Relaxed structures: In0.1875Al0.0625Ga0.75As/Al0.4375Ga0.5625As0.75Sb0.25 on GaAs(001)

Each layer is strained to the substrate's lattice, and an alloy is one quasirandom cell.

A superlattice of the two layers (Al11As42Ga32In5Sb6), relaxed in r2SCAN:
96
Lattice="7.9917 0 0 0 7.9917 0 0 0 35.1098" pbc="T T T"
Ga 3.982 3.898 0.713
Ga 0.024 3.981 0.655
In 0 7.987 0.72
Ga 4.005 0.089 0.815
As 6.002 3.898 2.066
As 2.005 3.981 2.154
As 2.071 0.006 2.294
As 5.928 0.108 2.254
Ga 2.048 5.953 3.645
Ga 2.01 2.034 3.66
Ga 5.983 2.057 3.667
In 5.964 5.944 3.651
As 0.001 2.103 5.049
As 3.994 2.024 5.123
As 0.105 5.891 5.098
As 3.912 5.988 5.214
In 0.011 0.013 6.58
Ga 3.979 0.027 6.59
Al 0.018 3.987 6.585
Ga 3.981 3.985 6.585
As 2.011 3.985 8.007
As 5.981 3.999 7.988
As 2.088 0.011 8.12
As 5.9 0.002 8.099
Ga 2.033 2.038 9.461
Ga 5.951 2.036 9.465
Ga 2.036 5.954 9.463
Ga 5.952 5.959 9.468
As 0.012 2.094 10.803
As 0.003 5.9 10.822
As 3.974 2.027 10.927
As 3.989 5.972 10.945
In 0.037 0.013 12.323
Ga 3.96 0.014 12.329
Ga 0.02 3.983 12.335
Ga 3.982 3.988 12.382
As 6.006 3.918 13.739
As 5.898 0.093 13.755
As 1.994 4.004 13.828
As 2.092 7.988 13.898
Ga 5.966 1.992 15.234
Ga 2.023 2.015 15.277
Ga 2.016 5.984 15.304
In 5.983 6.013 15.26
As 7.971 1.984 16.643
As 4.015 2.01 16.724
As 0.077 6.025 16.781
As 3.926 6.002 16.817
Al 7.916 3.965 18.074
Ga 3.984 0.026 18.202
Ga 0.013 0.054 18.161
Al 4.079 3.989 18.157
As 6.014 0.019 19.597
As 1.977 0.054 19.631
As 6.028 3.982 19.61
Sb 1.971 3.961 19.651
Ga 6.078 6.003 21.006
Ga 6.001 1.991 21.07
Ga 1.892 6.098 21.084
Al 1.992 1.903 21.205
As 4.026 1.977 22.546
As 7.96 1.987 22.548
Sb 4.004 6.01 22.56
As 7.963 6.011 22.57
Ga 7.962 0.025 23.988
Ga 4.002 3.89 24.049
Al 7.98 3.975 23.976
Ga 4.019 0.101 24.075
As 1.975 0.06 25.43
As 1.975 3.927 25.435
As 6.014 0.057 25.45
As 6.011 3.942 25.452
Al 1.993 5.994 26.74
Ga 5.998 6.014 26.761
Al 6.006 1.979 26.95
Al 1.982 1.989 26.962
As 4.008 1.954 28.376
As 7.978 1.973 28.386
Sb 4.003 6.006 28.374
Sb 7.985 6 28.394
Al 4.111 3.877 29.849
Ga 7.986 0.096 29.945
Al 7.89 3.868 29.879
Ga 4.001 0.069 29.961
As 6.008 0.046 31.396
As 1.983 0.06 31.385
As 5.988 3.929 31.387
Sb 2.017 3.957 31.361
Ga 6.051 5.982 32.746
Ga 1.926 6.082 32.815
Ga 5.98 1.992 32.9
Al 2.017 1.92 32.95
As 0.003 2.055 34.281
As 7.97 5.923 34.254
Sb 4.007 6.026 34.349
As 3.996 1.956 34.369
